Relaxed structures from a DFT study of these cases:
- bis(ethylcyclopentadienyl)ruthenium adsorbed on a full inhibitor layer of hexafluoroacetylacetone (enol) (bound by Hhfac → C5HO2F6* + ½ H2; 2.7 per nm²) on bare Cu(111)
- the reaction Ru(EtCp)2 → C14H17Ru* + H* (by C-H scission; Ru(EtCp)2 = bis(ethylcyclopentadienyl)ruthenium) at a full inhibitor layer of hexafluoroacetylacetone (enol) (bound by Hhfac → C5HO2F6* + ½ H2; 2.7 per nm²) on bare Cu(111)
- the reaction [C5HF6O2]* + Ru(EtCp)2 → EtCp* + [C5HF6O2]Ru(EtCp)* (Ru(EtCp)2 = bis(ethylcyclopentadienyl)ruthenium) at a full inhibitor layer of hexafluoroacetylacetone (enol) (bound by Hhfac → C5HO2F6* + ½ H2; 2.7 per nm²) on bare Cu(111)
- bis(ethylcyclopentadienyl)ruthenium adsorbed on a full inhibitor layer of hexafluoroacetylacetone (enol) (bound by Hhfac → C5HO2F6* + ½ H2; 2.7 per nm²), less one molecule per cell, on bare Cu(111)
- the reaction Ru(EtCp)2 → C14H17Ru* + H* (by C-H scission; Ru(EtCp)2 = bis(ethylcyclopentadienyl)ruthenium) at a full inhibitor layer of hexafluoroacetylacetone (enol) (bound by Hhfac → C5HO2F6* + ½ H2; 2.7 per nm²), less one molecule per cell, on bare Cu(111)

They can include metastable forms and reference structures, such as a clean host or a free molecule. Learned potentials proposed many of the starting structures, and made any amorphous part.

A slab (C34Cu108F24H22O8Ru), relaxed in r2SCAN+rVV10 with the first 54 atoms held:
197
Lattice="13.0813 0 0 -6.5407 11.3288 0 0 0 30" pbc="T T F"
Cu 2.907 0 6
Cu 7.267 0 6
Cu 11.628 0 6
Cu 0.727 1.259 6
Cu 5.087 1.259 6
Cu 9.448 1.259 6
Cu -1.454 2.518 6
Cu 2.907 2.518 6
Cu 7.267 2.518 6
Cu 0.727 3.776 6
Cu 5.087 3.776 6
Cu 9.448 3.776 6
Cu -1.454 5.035 6
Cu 2.907 5.035 6
Cu 7.267 5.035 6
Cu -3.634 6.294 6
Cu 0.727 6.294 6
Cu 5.087 6.294 6
Cu -1.454 7.553 6
Cu 2.907 7.553 6
Cu 7.267 7.553 6
Cu -3.634 8.811 6
Cu 0.727 8.811 6
Cu 5.087 8.811 6
Cu -5.814 10.07 6
Cu -1.453 10.07 6
Cu 2.907 10.07 6
Cu 1.454 0 8.056
Cu 5.814 0 8.056
Cu 10.174 0 8.056
Cu -0.727 1.259 8.056
Cu 3.634 1.259 8.056
Cu 7.994 1.259 8.056
Cu 1.454 2.518 8.056
Cu 5.814 2.518 8.056
Cu 10.174 2.518 8.056
Cu -0.727 3.776 8.056
Cu 3.634 3.776 8.056
Cu 7.994 3.776 8.056
Cu -2.907 5.035 8.056
Cu 1.454 5.035 8.056
Cu 5.814 5.035 8.056
Cu -0.727 6.294 8.056
Cu 3.634 6.294 8.056
Cu 7.994 6.294 8.056
Cu -2.907 7.553 8.056
Cu 1.454 7.553 8.056
Cu 5.814 7.553 8.056
Cu -5.087 8.811 8.056
Cu -0.727 8.811 8.056
Cu 3.634 8.811 8.056
Cu -2.907 10.07 8.056
Cu 1.454 10.07 8.056
Cu 5.814 10.07 8.056
Cu 10.904 1.249 10.103
Cu 2.183 1.263 10.111
Cu 6.538 1.256 10.086
Cu -0.008 2.51 10.089
Cu 4.343 2.524 10.145
Cu 8.693 2.507 10.097
Cu 2.175 3.746 10.129
Cu 6.518 3.758 10.112
Cu 10.9 3.756 10.085
Cu 0.003 5.035 10.124
Cu 4.359 5.013 10.118
Cu 8.719 5.022 10.07
Cu -2.186 6.294 10.095
Cu 2.158 6.283 10.111
Cu 6.517 6.276 10.088
Cu 0.001 7.534 10.124
Cu 4.359 7.529 10.107
Cu 8.712 7.533 10.075
Cu -2.173 8.794 10.089
Cu 2.178 8.82 10.133
Cu 6.526 8.805 10.087
Cu -0.006 10.048 10.09
Cu -4.377 10.055 10.085
Cu 4.347 10.052 10.119
Cu -2.176 11.304 10.084
Cu 2.195 11.3 10.11
Cu 6.535 11.32 10.097
Cu 7.273 0.002 12.072
Cu 11.586 0.035 12.1
Cu 0.756 1.228 12.094
Cu 5.075 1.205 12.078
Cu 9.432 1.269 12.106
Cu 11.577 2.534 12.139
Cu 0.715 3.796 12.122
Cu 9.434 3.777 12.108
Cu -1.497 5.029 12.091
Cu 2.878 5.029 12.099
Cu 7.303 5.047 12.069
Cu 9.427 6.274 12.135
Cu -1.511 7.495 12.132
Cu 2.908 7.548 12.101
Cu 7.275 7.519 12.096
Cu 5.072 8.75 12.124
Cu -3.655 8.779 12.081
Cu 0.769 8.812 12.126
Cu -5.764 10.038 12.108
Cu -1.482 10.075 12.126
Cu -3.622 11.294 12.089
Cu 7.294 2.496 12.162
Cu 5.093 3.78 12.203
Cu 0.72 6.29 12.241
Cu 5.102 6.295 12.168
Cu 2.909 2.494 12.258
Cu 2.907 10.076 12.293
O 5.903 10.185 13.647
O -0.024 2.446 13.703
O -0.7 8.821 13.679
O 6.181 2.929 13.902
O 4.551 5.268 13.967
O 2.898 2.421 14.318
O 0.648 6.303 14.273
O 3.011 10.229 14.4
H 9.24 6.152 14.5
F -4.915 11.125 14.816
C 5.983 10.267 14.93
F -0.626 11.263 14.874
F 8.076 1.582 15.034
F 10.782 1.878 15.037
C -0.032 2.525 14.99
C 6.52 3.374 15.034
H -3.166 7.725 14.958
C -0.595 8.922 14.959
C 5.101 5.371 15.098
F -1.848 3.985 15.244
H -2.222 6.252 15.206
C -3.226 6.674 15.248
F -5.124 9.009 15.188
F -2.519 10.258 15.181
C 2.389 2.335 15.445
C 0.58 6.812 15.409
F 3.781 7.34 15.368
C -5.673 10.206 15.45
C -1.206 10.214 15.49
C 3.578 10.352 15.495
C -1.423 2.75 15.569
C 6.026 4.505 15.676
C 1.037 2.444 15.839
C 7.614 2.588 15.776
F 5.898 7.463 15.81
C -0.005 8.027 15.815
C 4.954 10.374 15.82
C 4.811 6.66 15.881
F 8.656 3.392 16.067
F 2.192 5.208 16.078
F 4.563 1.733 16.197
C 1.175 5.947 16.538
F 1.414 10.617 16.467
C 3.353 2.072 16.626
C 9.23 6.513 16.635
H 8.237 6.968 16.634
H 6.408 4.743 16.66
F -5.575 10.427 16.762
F -1.096 10.381 16.802
C 2.694 10.452 16.757
F 7.164 2.092 16.935
H 0.834 2.461 16.9
F -1.48 2.63 16.897
H 9.095 5.454 16.851
H 0.004 8.267 16.869
H 5.208 10.45 16.867
F 0.237 5.098 17.008
F 4.572 6.436 17.178
F 2.898 1.075 17.407
F 3.475 3.162 17.406
F 9.62 0.15 17.538
F 2.813 9.324 17.489
F 1.618 6.666 17.573
C -3.027 7.113 17.725
H -3.544 9.293 17.651
C -2.976 8.494 18.102
H 6.364 8.412 18.433
H -1.934 5.34 18.544
C -2.12 6.404 18.579
C -2.05 8.632 19.183
H 6.927 5.837 19.289
H 6.901 9.747 19.439
C -1.519 7.338 19.477
C 6.439 8.756 19.47
H 4.42 9.566 19.547
H -1.794 9.553 19.683
Ru -3.688 7.321 19.78
C 7.437 6.411 20.051
H 4.539 7.881 20.06
C 5.042 8.85 20.086
H -0.795 7.109 20.244
C 7.327 7.828 20.235
C 8.33 5.891 21.038
H 5.101 9.169 21.129
H 8.617 4.858 21.154
C 8.153 8.172 21.354
H -4.796 9.169 21.749
C 8.772 6.982 21.846
H -3.627 6.918 22.68

A slab (C34Cu108F24H22O8Ru), relaxed in r2SCAN+rVV10 with the first 54 atoms held:
197
Lattice="13.0813 0 0 -6.5407 11.3288 0 0 0 30" pbc="T T F"
Cu 2.907 0 6
Cu 7.267 0 6
Cu 11.628 0 6
Cu 0.727 1.259 6
Cu 5.087 1.259 6
Cu 9.448 1.259 6
Cu -1.454 2.518 6
Cu 2.907 2.518 6
Cu 7.267 2.518 6
Cu 0.727 3.776 6
Cu 5.087 3.776 6
Cu 9.448 3.776 6
Cu -1.454 5.035 6
Cu 2.907 5.035 6
Cu 7.267 5.035 6
Cu -3.634 6.294 6
Cu 0.727 6.294 6
Cu 5.087 6.294 6
Cu -1.454 7.553 6
Cu 2.907 7.553 6
Cu 7.267 7.553 6
Cu -3.634 8.811 6
Cu 0.727 8.811 6
Cu 5.087 8.811 6
Cu -5.814 10.07 6
Cu -1.453 10.07 6
Cu 2.907 10.07 6
Cu 1.454 0 8.056
Cu 5.814 0 8.056
Cu 10.174 0 8.056
Cu -0.727 1.259 8.056
Cu 3.634 1.259 8.056
Cu 7.994 1.259 8.056
Cu 1.454 2.518 8.056
Cu 5.814 2.518 8.056
Cu 10.174 2.518 8.056
Cu -0.727 3.776 8.056
Cu 3.634 3.776 8.056
Cu 7.994 3.776 8.056
Cu -2.907 5.035 8.056
Cu 1.454 5.035 8.056
Cu 5.814 5.035 8.056
Cu -0.727 6.294 8.056
Cu 3.634 6.294 8.056
Cu 7.994 6.294 8.056
Cu -2.907 7.553 8.056
Cu 1.454 7.553 8.056
Cu 5.814 7.553 8.056
Cu -5.087 8.811 8.056
Cu -0.727 8.811 8.056
Cu 3.634 8.811 8.056
Cu -2.907 10.07 8.056
Cu 1.454 10.07 8.056
Cu 5.814 10.07 8.056
Cu 10.903 1.246 10.1
Cu 2.183 1.257 10.109
Cu 6.539 1.26 10.085
Cu -0.006 2.506 10.086
Cu 4.34 2.513 10.121
Cu 8.7 2.511 10.089
Cu 2.175 3.741 10.123
Cu 6.528 3.766 10.098
Cu 10.901 3.761 10.08
Cu 0.004 5.03 10.123
Cu 4.362 5.032 10.113
Cu 8.703 5.025 10.091
Cu -2.184 6.294 10.093
Cu 2.155 6.282 10.102
Cu 6.516 6.269 10.119
Cu -0.001 7.531 10.126
Cu 4.363 7.528 10.117
Cu 8.714 7.536 10.073
Cu -2.172 8.795 10.097
Cu 2.173 8.816 10.131
Cu 6.525 8.802 10.088
Cu -0.007 10.049 10.097
Cu -4.378 10.052 10.09
Cu 4.341 10.052 10.111
Cu -2.176 11.299 10.088
Cu 2.188 11.301 10.106
Cu 6.535 11.315 10.099
Cu 7.258 0.011 12.087
Cu 11.58 0.036 12.098
Cu 0.761 1.213 12.092
Cu 5.088 1.219 12.085
Cu 9.426 1.273 12.1
Cu 7.274 2.483 12.14
Cu 11.588 2.531 12.123
Cu 0.728 3.791 12.12
Cu 5.048 3.757 12.121
Cu 9.449 3.767 12.099
Cu -1.494 5.026 12.093
Cu 2.9 5.021 12.091
Cu 7.303 5.047 12.135
Cu 9.433 6.276 12.132
Cu -1.513 7.494 12.141
Cu 2.892 7.539 12.095
Cu 7.288 7.529 12.087
Cu -3.65 8.782 12.095
Cu 0.755 8.81 12.131
Cu 5.068 8.761 12.109
Cu -5.769 10.037 12.123
Cu -1.477 10.078 12.147
Cu -3.619 11.289 12.091
Cu 0.721 6.279 12.228
Cu 5.081 6.282 12.232
Cu 2.918 2.49 12.257
Cu 2.891 10.074 12.254
O 5.797 10.132 13.648
O 0.057 2.405 13.684
O 6.46 3.842 13.727
O -0.696 8.745 13.713
O 0.733 6.214 14.246
O 2.985 2.318 14.312
O 4.931 6.375 14.256
O 2.893 10.279 14.312
H 8.95 5.873 14.672
F 10.86 1.755 14.938
C 5.829 10.162 14.939
F -4.999 10.811 14.883
C 0.048 2.379 14.972
C 6.517 3.921 15.004
C -0.675 8.745 14.999
F -1.191 11.047 14.961
F 7.271 1.682 15.07
H -3.446 7.439 15.121
F 7.652 8.717 15.239
F -1.757 3.834 15.304
H -2.473 5.977 15.275
C 2.471 2.193 15.434
F 8.721 3.255 15.389
C 5.171 5.957 15.404
C -3.478 6.384 15.392
C 0.585 6.666 15.399
F -2.782 9.666 15.443
C 3.421 10.406 15.428
C -1.347 2.578 15.548
C 7.228 9.969 15.496
C 7.446 2.885 15.629
C -1.464 9.901 15.608
C 1.112 2.234 15.818
C 5.908 4.839 15.827
C -0.077 7.829 15.831
C 4.782 10.327 15.798
F 2.257 5.123 16.06
F 3.603 7.579 16.145
F 4.706 1.994 16.249
F 1.208 10.657 16.259
C 1.171 5.773 16.509
C 4.645 6.848 16.549
C 3.431 1.962 16.622
C 2.483 10.699 16.618
C 9.086 6.193 16.821
F -5.759 10.173 16.812
H 0.903 2.19 16.878
F 11.655 2.365 16.864
H 6.027 4.7 16.891
F 0.273 4.84 16.88
H 8.098 6.654 16.914
F 5.617 7.699 16.95
H -0.139 8.006 16.896
F -1.245 10.089 16.904
H 5.005 10.375 16.854
F 7.303 2.762 16.951
H 8.962 5.126 17.024
F 9.279 0.595 17.118
F 3.191 0.762 17.184
F 3.255 2.892 17.58
F 4.28 6.148 17.628
F 1.508 6.452 17.609
F 2.666 9.816 17.617
C -3.078 6.769 17.848
H -3.731 8.905 18.017
C -3.054 8.121 18.322
H -1.769 5.03 18.359
C -2.009 6.073 18.501
H 6.573 5.908 18.785
H 7.414 4.376 18.975
C -1.977 8.257 19.252
H 4.98 4.091 19.446
C -1.327 6.988 19.361
C 6.875 5.157 19.52
H -1.698 9.16 19.771
Ru -3.402 6.789 20.003
H -0.474 6.762 19.983
C 5.633 4.56 20.185
C 7.804 5.798 20.496
H 7.051 7.903 20.606
H 5.061 5.332 20.703
H 5.915 3.802 20.919
C 7.754 7.157 20.947
H 9.173 4.126 21.081
C 8.876 5.158 21.199
C 8.788 7.353 21.913
C 9.483 6.115 22.069
H -4.074 8.273 22.433
H -2.762 5.935 22.727

A slab (C20Cu108F24H4O8), relaxed in r2SCAN+rVV10 with the first 54 atoms held:
164
Lattice="13.0813 0 0 -6.5407 11.3288 0 0 0 25" pbc="T T F"
Cu 2.907 0 6
Cu 7.267 0 6
Cu 11.628 0 6
Cu 0.727 1.259 6
Cu 5.087 1.259 6
Cu 9.448 1.259 6
Cu -1.454 2.518 6
Cu 2.907 2.518 6
Cu 7.267 2.518 6
Cu 0.727 3.776 6
Cu 5.087 3.776 6
Cu 9.448 3.776 6
Cu -1.454 5.035 6
Cu 2.907 5.035 6
Cu 7.267 5.035 6
Cu -3.634 6.294 6
Cu 0.727 6.294 6
Cu 5.087 6.294 6
Cu -1.454 7.553 6
Cu 2.907 7.553 6
Cu 7.267 7.553 6
Cu -3.634 8.811 6
Cu 0.727 8.811 6
Cu 5.087 8.811 6
Cu -5.814 10.07 6
Cu -1.453 10.07 6
Cu 2.907 10.07 6
Cu 1.454 0 8.056
Cu 5.814 0 8.056
Cu 10.174 0 8.056
Cu -0.727 1.259 8.056
Cu 3.634 1.259 8.056
Cu 7.994 1.259 8.056
Cu 1.454 2.518 8.056
Cu 5.814 2.518 8.056
Cu 10.174 2.518 8.056
Cu -0.727 3.776 8.056
Cu 3.634 3.776 8.056
Cu 7.994 3.776 8.056
Cu -2.907 5.035 8.056
Cu 1.454 5.035 8.056
Cu 5.814 5.035 8.056
Cu -0.727 6.294 8.056
Cu 3.634 6.294 8.056
Cu 7.994 6.294 8.056
Cu -2.907 7.553 8.056
Cu 1.454 7.553 8.056
Cu 5.814 7.553 8.056
Cu -5.087 8.811 8.056
Cu -0.727 8.811 8.056
Cu 3.634 8.811 8.056
Cu -2.907 10.07 8.056
Cu 1.454 10.07 8.056
Cu 5.814 10.07 8.056
Cu 10.902 1.246 10.099
Cu 2.18 1.254 10.107
Cu 6.54 1.263 10.088
Cu -0.007 2.504 10.087
Cu 4.34 2.513 10.121
Cu 8.698 2.513 10.091
Cu 2.173 3.741 10.119
Cu 6.529 3.767 10.104
Cu 10.901 3.761 10.081
Cu 0.002 5.032 10.124
Cu 4.363 5.029 10.115
Cu 8.702 5.026 10.087
Cu -2.185 6.295 10.091
Cu 2.156 6.28 10.1
Cu 6.517 6.269 10.123
Cu -0.001 7.531 10.127
Cu 4.365 7.526 10.118
Cu 8.713 7.538 10.073
Cu -2.173 8.796 10.098
Cu 2.171 8.814 10.126
Cu 6.527 8.8 10.09
Cu -0.009 10.049 10.098
Cu -4.378 10.051 10.092
Cu 4.343 10.051 10.108
Cu -2.177 11.301 10.089
Cu 2.186 11.303 10.1
Cu 6.534 11.313 10.1
Cu 7.254 0.012 12.085
Cu 11.579 0.04 12.095
Cu 0.759 1.212 12.095
Cu 5.089 1.219 12.088
Cu 9.425 1.276 12.091
Cu 11.581 2.536 12.128
Cu 0.723 3.79 12.114
Cu 5.054 3.755 12.13
Cu 9.448 3.775 12.096
Cu -1.493 5.035 12.099
Cu 2.901 5.016 12.088
Cu 7.306 5.045 12.142
Cu 9.436 6.279 12.128
Cu -1.51 7.5 12.142
Cu 2.897 7.537 12.088
Cu 7.29 7.526 12.096
Cu -3.65 8.78 12.1
Cu 0.756 8.808 12.132
Cu 5.074 8.757 12.111
Cu -5.771 10.036 12.129
Cu -3.622 11.286 12.092
Cu 2.914 2.492 12.235
Cu 7.275 2.484 12.156
Cu 0.716 6.277 12.233
Cu 5.087 6.277 12.234
Cu -1.479 10.079 12.153
Cu 2.893 10.071 12.223
O 5.767 10.153 13.646
O 0.006 2.394 13.675
O -0.673 8.749 13.726
O 6.481 3.798 13.759
O 0.919 6.232 14.243
O 4.868 6.301 14.246
O 2.865 10.303 14.239
O 2.898 2.252 14.259
C 5.774 10.166 14.938
F -5.015 10.715 14.948
F 7.818 1.914 14.974
F 10.771 1.943 14.978
C -0.002 2.427 14.964
C 6.597 3.947 15.024
C -0.737 8.647 15.003
F -1.784 10.773 14.998
F -1.707 4.013 15.199
F 7.525 8.633 15.203
C 2.412 2.151 15.397
C 5.177 5.942 15.399
C 0.661 6.638 15.393
C 3.356 10.438 15.371
C -1.38 2.749 15.53
C 7.159 9.891 15.512
F -2.945 9.059 15.644
C 7.605 3.016 15.706
C -1.717 9.614 15.668
C 1.063 2.251 15.807
F 8.781 3.66 15.828
C 5.987 4.881 15.83
C -0.104 7.737 15.816
C 4.708 10.36 15.776
F 4.67 1.907 16.115
F 2.255 5.045 16.133
F 3.589 7.545 16.127
F 1.107 10.791 16.075
C 3.411 1.897 16.548
C 1.2 5.76 16.54
C 4.646 6.837 16.537
C 2.357 10.692 16.523
F 7.235 10.042 16.832
H 4.907 10.396 16.838
H 0.868 2.251 16.87
F -1.464 2.624 16.853
F 7.222 2.642 16.928
H 6.159 4.796 16.894
F 0.247 4.895 16.945
F 5.599 7.709 16.926
H -0.23 7.864 16.881
F -1.416 9.879 16.94
F 3.167 0.704 17.118
F 9.207 0.5 17.171
F 2.396 9.695 17.425
F 3.296 2.829 17.51
F 4.3 6.138 17.622
F 1.553 6.472 17.615

A slab (C34Cu108F24H22O8Ru), relaxed in r2SCAN+rVV10 with the first 54 atoms held:
197
Lattice="13.0813 0 0 -6.5407 11.3288 0 0 0 30" pbc="T T F"
Cu 2.907 0 6
Cu 7.267 0 6
Cu 11.628 0 6
Cu 0.727 1.259 6
Cu 5.087 1.259 6
Cu 9.448 1.259 6
Cu -1.454 2.518 6
Cu 2.907 2.518 6
Cu 7.267 2.518 6
Cu 0.727 3.776 6
Cu 5.087 3.776 6
Cu 9.448 3.776 6
Cu -1.454 5.035 6
Cu 2.907 5.035 6
Cu 7.267 5.035 6
Cu -3.634 6.294 6
Cu 0.727 6.294 6
Cu 5.087 6.294 6
Cu -1.454 7.553 6
Cu 2.907 7.553 6
Cu 7.267 7.553 6
Cu -3.634 8.811 6
Cu 0.727 8.811 6
Cu 5.087 8.811 6
Cu -5.814 10.07 6
Cu -1.453 10.07 6
Cu 2.907 10.07 6
Cu 1.454 0 8.056
Cu 5.814 0 8.056
Cu 10.174 0 8.056
Cu -0.727 1.259 8.056
Cu 3.634 1.259 8.056
Cu 7.994 1.259 8.056
Cu 1.454 2.518 8.056
Cu 5.814 2.518 8.056
Cu 10.174 2.518 8.056
Cu -0.727 3.776 8.056
Cu 3.634 3.776 8.056
Cu 7.994 3.776 8.056
Cu -2.907 5.035 8.056
Cu 1.454 5.035 8.056
Cu 5.814 5.035 8.056
Cu -0.727 6.294 8.056
Cu 3.634 6.294 8.056
Cu 7.994 6.294 8.056
Cu -2.907 7.553 8.056
Cu 1.454 7.553 8.056
Cu 5.814 7.553 8.056
Cu -5.087 8.811 8.056
Cu -0.727 8.811 8.056
Cu 3.634 8.811 8.056
Cu -2.907 10.07 8.056
Cu 1.454 10.07 8.056
Cu 5.814 10.07 8.056
Cu 6.532 1.242 10.072
Cu 10.883 1.249 10.102
Cu 2.182 1.264 10.103
Cu -0.001 2.509 10.075
Cu 4.327 2.507 10.131
Cu 8.706 2.508 10.088
Cu 2.181 3.746 10.126
Cu 6.533 3.759 10.081
Cu 10.888 3.773 10.076
Cu 0.01 5.025 10.071
Cu 4.36 5.019 10.096
Cu 8.731 5.049 10.123
Cu -2.191 6.293 10.114
Cu 2.193 6.307 10.121
Cu 6.537 6.281 10.085
Cu -0.019 7.533 10.09
Cu 4.338 7.549 10.13
Cu 8.725 7.536 10.106
Cu -2.194 8.787 10.123
Cu 6.515 8.8 10.08
Cu -4.364 10.04 10.07
Cu -0.027 10.037 10.093
Cu 4.328 10.056 10.134
Cu -2.186 11.288 10.085
Cu 2.189 11.291 10.143
Cu 6.522 11.316 10.079
Cu 2.203 8.796 10.191
Cu 11.63 0.046 12.11
Cu 5.046 1.219 12.07
Cu 9.428 1.234 12.134
Cu 0.708 1.254 12.091
Cu 7.228 2.414 12.078
Cu -1.425 2.524 12.084
Cu 0.712 3.768 12.118
Cu 5.026 3.763 12.13
Cu 9.473 3.81 12.085
Cu -1.419 5.019 12.079
Cu 2.894 5.002 12.106
Cu 7.267 5.067 12.083
Cu 0.717 6.265 12.084
Cu 5.088 6.268 12.104
Cu 7.258 7.545 12.098
Cu 0.698 8.774 12.091
Cu 5.11 8.758 12.126
Cu -5.799 10.059 12.052
Cu -3.678 11.316 12.055
Cu 0.675 11.288 12.081
Cu -1.435 7.534 12.218
Cu -3.689 8.816 12.19
Cu -1.509 10.009 12.185
Cu -3.597 6.37 12.262
Cu 2.915 7.493 12.332
Cu 2.87 2.487 12.353
Cu 2.811 10.059 12.393
O 6.664 3.648 13.601
H 9.293 5.409 13.749
O 4.74 10.081 13.672
O 9.295 2.693 13.794
H -1.443 10.978 13.824
O 2.546 2.175 14.342
O 3.535 7.426 14.329
Ru -2.672 8.125 14.432
C -3.47 6.162 14.52
F 0.871 7.05 14.525
O 2.071 10.091 14.508
C -1.801 10.182 14.494
F 0.284 0.212 14.717
F 1.826 5.134 14.814
F 7.198 9.427 14.82
C 6.814 3.78 14.867
H 0.06 9.061 14.923
C 4.948 10.153 14.938
H -3.877 10.867 14.902
C 9.033 2.803 15.033
H -1.401 5.427 14.969
F 5.777 5.833 14.976
F 0.153 3.051 15.07
F 4.478 4.139 15.127
H 7.651 7.042 15.144
C -0.964 9.259 15.174
C -3.056 10.221 15.169
F 10.997 1.543 15.275
C -2.288 5.944 15.314
C 6.398 10.387 15.308
C 1.695 6.366 15.354
C 8.649 6.739 15.412
C 3.074 7.026 15.438
C 5.686 4.585 15.48
O 5.296 1.55 15.561
C 2.339 2.207 15.583
C 7.908 3.379 15.61
C 2.628 10.121 15.625
C 3.997 10.149 15.916
C 10.108 2.254 15.969
C 0.952 2.689 16.084
C -1.667 8.847 16.344
C -2.931 9.474 16.384
F 1.042 6.252 16.508
O 5.821 7.934 16.469
C 4.579 1.665 16.556
C 3.188 1.901 16.637
F 10.777 3.234 16.593
F 6.598 10.51 16.609
F 0.683 10.987 16.641
H 7.869 3.483 16.683
C -2.678 6.043 16.711
C 9.108 6.514 16.748
C 3.619 7.028 16.714
F 0.314 1.751 16.805
F 5.747 4.649 16.814
F 9.579 1.477 16.927
F 1.076 3.744 16.911
C 1.689 10.142 16.852
H 4.31 10.225 16.944
C 4.909 7.451 17.127
H -1.269 8.192 17.099
F 1.166 8.91 17.054
H -4.795 8.948 17.288
H 2.985 6.632 17.492
C -3.886 9.502 17.531
H 2.767 2 17.628
H -1.05 4.977 17.554
H 8.524 6.727 17.63
H -4.203 10.545 17.636
F 6.557 1.896 17.902
C -1.81 5.69 17.875
C 5.264 1.566 17.952
F 2.301 10.485 17.99
H -1.242 6.571 18.206
F 5.181 0.297 18.417
C 5.158 7.342 18.654
H 9.944 4.238 18.793
H -2.993 7.974 18.798
F 4.688 2.356 18.876
F 6.467 7.289 18.931
C -3.302 9.017 18.851
C -2.584 5.137 19.069
H -2.436 9.61 19.144
F 4.579 6.272 19.221
F 4.661 8.441 19.263
H -3.3 5.86 19.46
H -4.051 9.098 19.639
H -1.9 4.879 19.878
